Relaxed structures: LaGaTe3

One point defect at a time was put into LaGaTe3: Te-on-Ga antisite; La vacancy; Te interstitial. The perfect cell has 35 atoms. Its lattice was held, and the atoms relaxed.

A neutral Te-on-Ga antisite in LaGaTe3 (P3m1), 35-atom cell, spin-polarized, relaxed in PBE+D3(BJ) (VASP):
35
Lattice="0 0 -10.2277 8.8234 7.6413 0 2.2058 -11.4619 0" pbc="T T T"
Te 2.179 -6.385 -10.212
Te 8.976 -2.682 -10.225
La 2.092 -1.315 -8.74
La 6.619 -1.32 -8.695
La 4.412 2.57 -8.683
La 2.21 -8.906 -8.379
La 4.352 -5.088 -8.402
La 8.802 2.498 -8.391
La 8.794 -5.117 -8.276
Te 4.32 -0.058 -6.861
Te 4.518 -7.694 -6.519
Te 2.155 -3.708 -6.527
Te 6.534 -3.704 -6.499
Te 8.675 -0.095 -6.513
Te 0.107 -0.039 -6.504
Te 6.507 3.677 -6.479
Te 4.946 0.307 -4.108
Ga 4.44 -7.554 -3.914
Ga 2.086 -3.788 -3.905
Ga 6.61 -3.85 -3.895
Ga 8.902 -0.085 -3.907
Ga 0.026 -0.033 -3.889
Ga 6.636 3.863 -3.873
Te 2.295 -8.916 -2.883
Te 8.827 -5.065 -2.889
Te 4.337 -5.041 -2.878
Te 8.799 2.466 -2.878
Te 2.019 -1.38 -2.7
Te 6.898 -1.439 -2.628
Te 4.426 2.875 -2.623
Te 4.37 -2.643 -0.14
Te 2.122 1.335 -0.123
Te 6.692 1.291 -0.13
Te 8.584 4.976 -0.058
Te 6.613 -6.181 -0.01

A neutral La vacancy in LaGaTe3 (P3m1), 35-atom cell, spin-polarized, relaxed in PBE+D3(BJ) (VASP):
34
Lattice="0 0 -10.2277 8.8234 7.6413 0 2.2058 -11.4619 0" pbc="T T T"
Te 6.726 -6.308 -10.169
Te 4.488 -2.469 -10.204
Te 6.43 1.294 -10.196
Te 8.832 5.061 -10.205
Te 3.636 -10.037 -10.048
Te 9.638 -2.491 -10.009
La 4.319 -5.138 -8.559
La 6.858 -1.31 -8.53
La 4.134 2.547 -8.471
La 8.777 2.454 -8.453
La 2.203 -1.299 -8.406
La 8.916 -5.16 -8.242
Te 4.096 -7.681 -6.611
Te 6.529 -3.833 -6.556
Te 9.123 -0.158 -6.634
Te 4.581 -0.057 -6.581
Te 2.304 -11.255 -6.539
Te 2.141 -3.841 -6.485
Te 6.446 3.651 -6.5
Ga 8.82 0.043 -4.075
Ga 2.21 -11.453 -3.983
Ga 4.363 -7.596 -4.044
Ga 2.189 -3.802 -3.854
Ga 6.599 -3.808 -3.927
Ga 4.399 -0.003 -3.948
Ga 6.586 3.819 -3.867
Te 2.174 -8.862 -2.926
Te 8.818 -5.059 -2.858
Te 6.662 -1.248 -2.899
Te 4.304 2.546 -2.875
Te 4.404 -5.089 -2.819
Te 2.208 -1.242 -2.819
Te 8.796 2.532 -2.812
Te 2.094 -6.377 -0.129

A neutral Te interstitial in LaGaTe3 (P3m1), 35-atom cell, relaxed in PBE+D3(BJ) (VASP):
36
Lattice="0 0 -10.2277 8.8234 7.6413 0 2.2058 -11.4619 0" pbc="T T T"
La 2.068 -9.029 -8.719
La 8.955 2.54 -8.682
La 2.164 -1.252 -8.577
La 6.515 -1.209 -8.629
La 4.463 2.586 -8.632
La 8.664 -5.165 -8.278
La 4.525 -5.155 -8.228
Te 2.194 -11.397 -6.566
Te 2.186 -3.676 -6.573
Te 8.771 0.041 -6.627
Te 4.335 0.126 -6.6
Te 6.644 -3.395 -6.458
Te 7.026 3.705 -6.48
Te 3.35 -7.386 -6.201
Te 6.223 -7.081 -6.145
Ga 2.201 -3.896 -3.973
Ga 4.351 -0.081 -3.99
Ga 8.761 -0.095 -3.978
Ga 8.766 7.553 -3.952
Ga 6.581 -3.91 -3.902
Ga 6.632 3.691 -3.857
Ga 4.252 -7.732 -3.683
Te 8.795 -5.195 -2.865
Te 2.161 -1.348 -2.899
Te 6.546 -1.317 -2.879
Te 8.879 2.444 -2.858
Te 4.374 -5.112 -2.789
Te 4.376 2.428 -2.829
Te 2.023 -9.06 -2.733
Te 6.673 1.326 -0.172
Te 6.578 -6.291 -0.133
Te 8.625 -2.748 -0.062
Te 2.232 1.289 -0.141
Te 2.442 -6.378 -0.048
Te 4.339 -2.698 -0.019
Te 8.653 5.189 -0.026
